Relaxed structures: Fm-3m LuN(100) on R3m Ga3PO7(11-20)

6 cells of LuN(100) on 2 of Ga3PO7(11-20), with [01-1] along [1-102]; the film is strained by −3.4% and −4.8% in the plane and +1.3% along its normal. The learned potential PET-MAD placed the film on the substrate, for up to three pairs of terminations. DFT then relaxed up to 6 Å on each side of the interface, with the rest of the substrate held and the rest of the film rigid, and the same atoms of each slab alone.

The strained slab of Fm-3m LuN(100) alone (60 Lu and 60 N atoms), relaxed in r2SCAN+rVV10:
120
Lattice="-2.1013 6.041 0 -8.0555 -6.041 0 0 0 34.56" pbc="T T F"
Lu -5.817 -4.123 6.563
N -7.86 -3.116 6.603
N -4.825 -2.11 6.603
Lu -6.868 -1.103 6.563
N -1.789 -1.103 6.603
N -8.911 -0.096 6.603
Lu -3.832 -0.096 6.563
N -5.875 0.911 6.603
Lu -0.797 0.911 6.563
N -2.84 1.918 6.603
Lu -4.883 2.925 6.563
Lu -1.848 3.931 6.563
N -5.817 -4.123 8.9
Lu -7.86 -3.117 8.915
Lu -4.825 -2.11 8.915
N -6.868 -1.103 8.899
Lu -1.789 -1.103 8.915
Lu -8.911 -0.096 8.915
N -3.832 -0.096 8.9
Lu -5.875 0.911 8.915
N -0.797 0.911 8.899
Lu -2.84 1.917 8.915
N -4.883 2.925 8.899
N -1.848 3.931 8.9
Lu -5.817 -4.123 11.308
N -7.86 -3.117 11.308
N -4.825 -2.11 11.308
Lu -6.868 -1.103 11.308
N -1.789 -1.103 11.308
N -8.911 -0.096 11.308
Lu -3.832 -0.096 11.308
N -5.875 0.911 11.308
Lu -0.797 0.911 11.308
N -2.84 1.918 11.308
Lu -4.883 2.924 11.308
Lu -1.848 3.931 11.308
N -5.817 -4.123 13.697
Lu -7.86 -3.117 13.697
Lu -4.825 -2.11 13.697
N -6.868 -1.103 13.697
Lu -1.789 -1.103 13.697
Lu -8.911 -0.096 13.697
N -3.832 -0.096 13.697
Lu -5.875 0.911 13.697
N -0.797 0.911 13.697
Lu -2.84 1.918 13.697
N -4.883 2.924 13.697
N -1.848 3.931 13.697
Lu -5.817 -4.123 16.086
N -7.86 -3.117 16.086
N -4.825 -2.11 16.086
Lu -6.868 -1.103 16.086
N -1.789 -1.103 16.086
N -8.911 -0.096 16.086
Lu -3.832 -0.096 16.086
N -5.875 0.911 16.086
Lu -0.797 0.911 16.086
N -2.84 1.918 16.086
Lu -4.883 2.924 16.086
Lu -1.848 3.931 16.086
N -5.817 -4.123 18.474
Lu -7.86 -3.117 18.474
Lu -4.825 -2.11 18.474
N -6.868 -1.103 18.474
Lu -1.789 -1.103 18.474
Lu -8.911 -0.096 18.474
N -3.832 -0.096 18.474
Lu -5.875 0.911 18.474
N -0.797 0.911 18.474
Lu -2.84 1.918 18.474
N -4.883 2.924 18.474
N -1.848 3.931 18.474
Lu -5.817 -4.123 20.863
N -7.86 -3.117 20.863
N -4.825 -2.11 20.863
Lu -6.868 -1.103 20.863
N -1.789 -1.103 20.863
N -8.911 -0.096 20.863
Lu -3.832 -0.096 20.863
N -5.875 0.911 20.863
Lu -0.797 0.911 20.863
N -2.84 1.918 20.863
Lu -4.883 2.924 20.863
Lu -1.848 3.931 20.863
N -5.817 -4.123 23.252
Lu -7.86 -3.117 23.252
Lu -4.825 -2.11 23.252
N -6.868 -1.103 23.252
Lu -1.789 -1.103 23.252
Lu -8.911 -0.096 23.252
N -3.832 -0.096 23.252
Lu -5.875 0.911 23.252
N -0.797 0.911 23.252
Lu -2.84 1.918 23.252
N -4.883 2.924 23.252
N -1.848 3.931 23.252
Lu -5.816 -4.125 25.623
N -7.859 -3.115 25.637
N -4.823 -2.108 25.637
Lu -6.867 -1.104 25.623
N -1.788 -1.101 25.637
N -8.909 -0.094 25.637
Lu -3.831 -0.098 25.623
N -5.874 0.913 25.637
Lu -0.796 0.909 25.623
N -2.839 1.919 25.637
Lu -4.882 2.923 25.623
Lu -1.847 3.93 25.623
N -5.814 -4.121 27.953
Lu -7.858 -3.116 27.971
Lu -4.823 -2.109 27.971
N -6.864 -1.101 27.953
Lu -1.787 -1.102 27.971
Lu -8.909 -0.096 27.971
N -3.829 -0.094 27.953
Lu -5.873 0.911 27.971
N -0.793 0.913 27.953
Lu -2.838 1.918 27.971
N -4.88 2.926 27.953
N -1.844 3.933 27.953

The interface (30 Ga, 60 Lu, 60 N, 70 O and 10 P atoms), relaxed in r2SCAN+rVV10:
230
Lattice="-2.1013 6.041 0 -8.0555 -6.041 0 0 0 56" pbc="T T F"
O -9.192 -0.883 6.791
O -4.114 -0.883 6.791
O -6.218 -3.358 7.136
O -3.241 2.683 7.136
Ga -4.708 -2.436 7.197
Ga -1.731 3.604 7.197
O -8.33 -2.74 8.385
O -5.353 3.301 8.385
P -7.002 -3.528 8.486
Ga -8.475 -0.499 8.487
Ga -3.397 -0.499 8.487
O -6.841 0.133 8.512
O -1.763 0.133 8.512
P -4.025 2.513 8.486
O -7.435 -4.962 8.613
O -4.458 1.079 8.613
O -6.146 -3.065 9.628
O -3.169 2.976 9.628
O -9.595 -0.989 9.978
O -4.516 -0.989 9.978
Ga -5.859 0.363 10.002
Ga -0.781 0.363 10.002
O -8.673 -4.024 10.936
Ga -4.802 -2.57 10.913
O -5.696 2.017 10.936
Ga -1.825 3.471 10.913
O -7.01 -0.51 11.208
O -1.932 -0.51 11.208
Ga -7.51 -3.8 12.438
O -5.889 -2.884 12.438
O -8.58 -1.952 12.438
O -3.501 -1.952 12.438
P -7.884 -0.54 12.438
P -2.805 -0.54 12.438
O -9.015 0.465 12.438
O -3.936 0.465 12.438
Ga -4.533 2.241 12.438
O -2.912 3.157 12.438
O -7.052 -0.502 13.701
O -1.974 -0.502 13.701
O -8.64 -4.032 13.936
O -5.663 2.009 13.936
Ga -4.822 -2.622 13.976
Ga -1.845 3.419 13.976
Ga -5.872 0.398 14.844
Ga -0.794 0.398 14.844
O -9.691 -1.011 14.884
O -4.612 -1.011 14.884
O -6.001 -3.523 15.119
O -3.024 2.518 15.119
O -7.529 -4.973 16.382
P -6.833 -3.56 16.382
O -7.964 -2.556 16.382
Ga -8.561 -0.78 16.382
Ga -3.482 -0.78 16.382
O -6.94 0.136 16.382
O -1.861 0.136 16.382
O -4.552 1.068 16.382
P -3.856 2.481 16.382
O -4.987 3.486 16.382
O -6.001 -3.523 17.646
O -3.024 2.518 17.646
O -9.691 -1.011 17.881
O -4.612 -1.011 17.881
Ga -5.872 0.398 17.921
Ga -0.794 0.398 17.921
O -8.64 -4.032 18.829
Ga -4.822 -2.622 18.789
O -5.663 2.009 18.829
Ga -1.845 3.419 18.789
O -7.052 -0.502 19.064
O -1.974 -0.502 19.064
Ga -7.51 -3.8 20.327
O -5.889 -2.884 20.327
O -8.58 -1.952 20.327
O -3.501 -1.952 20.327
P -7.884 -0.54 20.327
P -2.805 -0.54 20.327
O -9.015 0.465 20.327
O -3.936 0.465 20.327
Ga -4.533 2.241 20.327
O -2.912 3.157 20.327
O -7.063 -0.558 21.579
O -1.981 -0.47 21.637
O -5.726 1.936 21.748
O -8.615 -3.987 21.818
Ga -1.799 3.509 21.827
Ga -4.844 -2.706 21.919
O -4.639 -1.024 22.681
Ga -0.657 0.425 22.672
Ga -6.047 0.332 22.838
O -9.594 -0.959 22.862
O -3.142 2.936 22.996
O -5.829 -3.955 23.124
Ga -3.347 -0.333 23.872
O -4.593 1.132 23.909
O -1.766 0.73 24.119
P -4.105 2.565 24.078
O -5.338 3.476 24.087
O -7.867 -3.123 24.302
O -6.792 -0.37 24.354
P -6.554 -3.888 24.484
Ga -8.45 -1.015 24.475
O -7.035 -5.241 25.072
O -5.575 -3.286 25.537
Ga -1.569 2.223 25.484
O -3.506 2.656 25.479
O -9.379 -1.935 25.739
O -3.59 -0.573 25.66
Ga -4.03 -2.305 25.824
N -1.767 1.675 27.35
Lu -7.818 -5.403 27.671
N -3.838 -2.399 27.697
Lu -2.856 -0.285 27.719
Lu -8.914 -2.286 27.847
Lu -3.879 2.701 27.801
Lu -5.964 -1.299 27.927
Lu -6.995 1.651 27.878
N -6.933 -3.35 28.028
N -7.921 -0.324 28.001
N -4.924 0.711 28.008
N -2.979 4.743 28.025
Lu -6.907 -3.355 30.24
N -5.879 -1.335 30.219
N -2.869 -0.305 30.238
Lu -4.89 0.695 30.226
N -6.947 1.712 30.244
N -3.895 2.697 30.207
Lu -2.926 4.731 30.213
N -7.901 -5.347 30.283
N -8.952 -2.346 30.281
Lu -3.845 -2.331 30.291
Lu -7.963 -0.314 30.281
Lu -1.855 1.692 30.36
Lu -7.884 -5.351 32.659
N -6.891 -3.337 32.659
Lu -8.934 -2.33 32.659
N -3.856 -2.33 32.659
Lu -5.899 -1.323 32.659
N -7.942 -0.317 32.659
Lu -2.864 -0.317 32.659
N -4.907 0.69 32.659
Lu -6.949 1.697 32.659
N -1.871 1.697 32.659
Lu -3.914 2.704 32.659
N -2.922 4.718 32.659
N -7.884 -5.351 35.048
Lu -6.891 -3.337 35.048
N -8.934 -2.33 35.048
Lu -3.856 -2.33 35.048
N -5.899 -1.323 35.048
Lu -7.942 -0.317 35.048
N -2.864 -0.317 35.048
Lu -4.907 0.69 35.048
N -6.949 1.697 35.048
Lu -1.871 1.697 35.048
N -3.914 2.704 35.048
Lu -2.922 4.718 35.048
Lu -7.884 -5.351 37.436
N -6.891 -3.337 37.436
Lu -8.934 -2.33 37.436
N -3.856 -2.33 37.436
Lu -5.899 -1.323 37.436
N -7.942 -0.317 37.436
Lu -2.864 -0.317 37.436
N -4.907 0.69 37.436
Lu -6.949 1.697 37.436
N -1.871 1.697 37.436
Lu -3.914 2.704 37.436
N -2.922 4.718 37.436
N -7.884 -5.351 39.825
Lu -6.891 -3.337 39.825
N -8.934 -2.33 39.825
Lu -3.856 -2.33 39.825
N -5.899 -1.323 39.825
Lu -7.942 -0.317 39.825
N -2.864 -0.317 39.825
Lu -4.907 0.69 39.825
N -6.949 1.697 39.825
Lu -1.871 1.697 39.825
N -3.914 2.704 39.825
Lu -2.922 4.718 39.825
Lu -7.884 -5.351 42.214
N -6.891 -3.337 42.214
Lu -8.934 -2.33 42.214
N -3.856 -2.33 42.214
Lu -5.899 -1.323 42.214
N -7.942 -0.317 42.214
Lu -2.864 -0.317 42.214
N -4.907 0.69 42.214
Lu -6.949 1.697 42.214
N -1.871 1.697 42.214
Lu -3.914 2.704 42.214
N -2.922 4.718 42.214
N -7.884 -5.351 44.603
Lu -6.891 -3.337 44.603
N -8.934 -2.33 44.603
Lu -3.856 -2.33 44.603
N -5.899 -1.323 44.603
Lu -7.942 -0.317 44.603
N -2.864 -0.317 44.603
Lu -4.907 0.69 44.603
N -6.949 1.697 44.603
Lu -1.871 1.697 44.603
N -3.914 2.704 44.603
Lu -2.922 4.718 44.603
Lu -7.882 -5.352 46.974
N -6.89 -3.335 46.988
Lu -8.933 -2.332 46.974
N -3.854 -2.328 46.988
Lu -5.898 -1.325 46.974
N -7.941 -0.315 46.988
Lu -2.862 -0.318 46.974
N -4.905 0.692 46.988
Lu -6.948 1.696 46.974
N -1.87 1.699 46.988
Lu -3.913 2.703 46.974
N -2.92 4.72 46.988
N -7.88 -5.349 49.304
Lu -6.889 -3.337 49.322
N -8.931 -2.328 49.304
Lu -3.854 -2.33 49.322
N -5.895 -1.321 49.304
Lu -7.94 -0.316 49.322
N -2.86 -0.314 49.304
Lu -4.904 0.691 49.322
N -6.946 1.699 49.304
Lu -1.869 1.698 49.322
N -3.911 2.706 49.304
Lu -2.92 4.718 49.322
